Relaxed structures from a DFT study of the Al vacancy on Al/Nb-terminated D022 Al3Nb(112)

They can include metastable forms and reference structures, such as a clean host or a free molecule. Learned potentials proposed many of the starting structures, and made any amorphous part.

A slab (Al59Nb20), relaxed in r2SCAN with the first 32 atoms held:
79
Lattice="10.1489 5.4228 0 0 10.8457 0 0 0 24" pbc="T T F"
Al 1.817 1.356 6.5
Al 4.354 2.711 6.5
Al 1.817 4.067 6.5
Al 6.891 4.067 6.5
Nb 4.354 5.423 6.5
Nb 9.428 5.423 6.5
Al 1.817 6.779 6.5
Al 6.891 6.779 6.5
Al 4.354 8.134 6.5
Al 9.428 8.134 6.5
Al 1.817 9.49 6.5
Al 6.891 9.49 6.5
Nb 4.354 10.846 6.5
Nb 9.428 10.846 6.5
Al 6.891 12.201 6.5
Al 9.428 13.557 6.5
Nb 0.728 2.711 8.792
Al 3.265 4.067 8.792
Al 0.728 5.423 8.792
Al 5.803 5.423 8.792
Al 3.265 6.779 8.792
Al 8.34 6.779 8.792
Nb 0.728 8.134 8.792
Nb 5.803 8.134 8.792
Al 3.265 9.49 8.792
Al 8.34 9.49 8.792
Al 0.728 10.846 8.792
Al 5.803 10.846 8.792
Al 3.265 12.201 8.792
Al 8.34 12.201 8.792
Nb 5.803 13.557 8.792
Al 8.34 14.913 8.792
Al 2.151 2.71 11.085
Al 4.691 4.061 11.081
Nb 2.158 5.418 11.081
Nb 7.252 5.424 11.11
Al 4.704 6.776 11.1
Al 9.756 6.778 11.093
Al 2.158 8.127 11.09
Al 7.221 8.132 11.094
Al 4.701 9.491 11.102
Al 9.773 9.496 11.081
Nb 2.146 10.843 11.112
Nb 7.23 10.856 11.086
Al 4.697 12.198 11.099
Al 9.771 12.21 11.088
Al 7.229 13.568 11.108
Al 9.759 14.926 11.11
Al 1.104 1.343 13.354
Nb 3.579 2.693 13.389
Al 1.064 4.07 13.379
Al 6.094 4.074 13.351
Al 3.58 5.405 13.368
Al 1.065 6.726 13.375
Al 6.148 6.772 13.414
Nb 3.595 8.127 13.389
Nb 8.678 8.161 13.355
Al 1.084 9.446 13.386
Al 6.13 9.49 13.427
Al 3.574 10.835 13.393
Al 8.619 10.872 13.367
Al 6.106 12.208 13.405
Nb 8.675 13.58 13.445
Al 8.767 5.449 13.585
Nb 10.102 10.727 15.55
Nb 0.109 2.584 15.576
Al 7.458 4.08 15.596
Nb 5.024 5.404 15.57
Al 0.295 8.117 15.631
Nb 5.027 10.83 15.586
Al 2.586 6.684 15.698
Al 7.574 12.119 15.687
Al 7.56 6.771 15.758
Al 2.648 9.487 15.753
Al 7.631 9.473 15.786
Al 2.647 12.165 15.797
Al 2.543 4.049 15.857
Al 5.093 8.121 15.857
Al 5.082 13.539 15.866

A slab (Al59Nb20), relaxed in r2SCAN with the first 32 atoms held:
79
Lattice="10.1489 5.4228 0 0 10.8457 0 0 0 24" pbc="T T F"
Al 1.817 1.356 6.5
Al 4.354 2.711 6.5
Al 1.817 4.067 6.5
Al 6.891 4.067 6.5
Nb 4.354 5.423 6.5
Nb 9.428 5.423 6.5
Al 1.817 6.779 6.5
Al 6.891 6.779 6.5
Al 4.354 8.134 6.5
Al 9.428 8.134 6.5
Al 1.817 9.49 6.5
Al 6.891 9.49 6.5
Nb 4.354 10.846 6.5
Nb 9.428 10.846 6.5
Al 6.891 12.201 6.5
Al 9.428 13.557 6.5
Nb 0.728 2.711 8.792
Al 3.265 4.067 8.792
Al 0.728 5.423 8.792
Al 5.803 5.423 8.792
Al 3.265 6.779 8.792
Al 8.34 6.779 8.792
Nb 0.728 8.134 8.792
Nb 5.803 8.134 8.792
Al 3.265 9.49 8.792
Al 8.34 9.49 8.792
Al 0.728 10.846 8.792
Al 5.803 10.846 8.792
Al 3.265 12.201 8.792
Al 8.34 12.201 8.792
Nb 5.803 13.557 8.792
Al 8.34 14.913 8.792
Al 2.142 2.707 11.111
Al 4.697 4.066 11.092
Nb 2.155 5.419 11.08
Nb 7.234 5.426 11.078
Al 4.692 6.781 11.089
Al 9.785 6.776 11.122
Al 2.146 8.134 11.102
Al 7.221 8.136 11.102
Al 4.687 9.501 11.1
Al 9.769 9.491 11.094
Nb 2.159 10.845 11.085
Nb 7.231 10.85 11.081
Al 4.687 12.204 11.097
Al 9.77 12.198 11.096
Al 7.229 13.56 11.097
Al 9.771 14.918 11.093
Nb 3.617 2.719 13.376
Al 1.047 4.045 13.411
Al 6.127 4.084 13.383
Al 3.581 5.426 13.361
Al 8.654 5.43 13.368
Al 1.048 6.774 13.406
Al 6.11 6.787 13.398
Nb 3.582 8.141 13.387
Nb 8.652 8.138 13.393
Al 1.04 9.5 13.405
Al 6.11 9.491 13.408
Al 8.651 10.846 13.369
Al 3.532 10.864 13.418
Al 6.132 12.18 13.386
Nb 8.669 13.558 13.398
Al 1.09 1.362 13.513
Al 2.52 4.063 15.646
Nb 5.01 5.437 15.59
Nb 10.078 5.41 15.601
Nb 5.019 10.849 15.589
Nb 10.095 10.827 15.598
Al 7.634 4.123 15.692
Al 2.539 6.726 15.676
Al 7.574 6.732 15.666
Al 2.524 9.597 15.676
Al 7.585 9.551 15.683
Al 7.638 12.148 15.693
Al 5.232 13.586 15.708
Al 0.044 8.123 15.831
Al 5.059 8.146 15.839
Al 10.077 8.138 15.861

A slab (Al59Nb20), relaxed in r2SCAN with the first 32 atoms held:
79
Lattice="10.1489 5.4228 0 0 10.8457 0 0 0 24" pbc="T T F"
Al 1.817 1.356 6.5
Al 4.354 2.711 6.5
Al 1.817 4.067 6.5
Al 6.891 4.067 6.5
Nb 4.354 5.423 6.5
Nb 9.428 5.423 6.5
Al 1.817 6.779 6.5
Al 6.891 6.779 6.5
Al 4.354 8.134 6.5
Al 9.428 8.134 6.5
Al 1.817 9.49 6.5
Al 6.891 9.49 6.5
Nb 4.354 10.846 6.5
Nb 9.428 10.846 6.5
Al 6.891 12.201 6.5
Al 9.428 13.557 6.5
Nb 0.728 2.711 8.792
Al 3.265 4.067 8.792
Al 0.728 5.423 8.792
Al 5.803 5.423 8.792
Al 3.265 6.779 8.792
Al 8.34 6.779 8.792
Nb 0.728 8.134 8.792
Nb 5.803 8.134 8.792
Al 3.265 9.49 8.792
Al 8.34 9.49 8.792
Al 0.728 10.846 8.792
Al 5.803 10.846 8.792
Al 3.265 12.201 8.792
Al 8.34 12.201 8.792
Nb 5.803 13.557 8.792
Al 8.34 14.913 8.792
Al 2.14 2.712 11.106
Al 4.7 4.069 11.093
Nb 2.156 5.422 11.083
Nb 7.238 5.424 11.084
Al 4.689 6.775 11.087
Al 9.771 6.781 11.102
Al 2.142 8.134 11.105
Al 7.215 8.134 11.099
Al 4.689 9.494 11.087
Al 9.771 9.488 11.102
Nb 2.156 10.847 11.083
Nb 7.238 10.845 11.084
Al 4.7 12.2 11.093
Al 9.772 12.197 11.099
Al 7.231 13.557 11.106
Al 9.771 14.918 11.099
Al 1.047 1.373 13.44
Nb 3.611 2.712 13.373
Al 1.047 4.051 13.441
Al 6.135 4.073 13.404
Al 3.568 5.417 13.375
Al 8.68 5.438 13.384
Al 1.05 6.773 13.421
Al 6.111 6.781 13.378
Nb 3.586 8.135 13.389
Nb 8.651 8.135 13.38
Al 1.05 9.497 13.421
Al 6.111 9.488 13.378
Al 8.68 10.832 13.383
Al 3.568 10.853 13.375
Al 6.135 12.196 13.404
Nb 8.678 13.557 13.41
Nb 5.028 5.428 15.588
Nb 10.108 5.451 15.622
Al 7.552 6.746 15.612
Al 7.552 9.523 15.611
Nb 5.028 10.842 15.588
Nb 10.108 10.819 15.622
Al 2.57 4.083 15.683
Al 7.631 4.116 15.684
Al 2.542 6.721 15.682
Al 2.542 9.548 15.682
Al 2.57 12.186 15.682
Al 7.63 12.153 15.684
Al 5.116 13.558 15.834
Al 0.034 8.135 15.857
Al 5.056 8.135 15.853
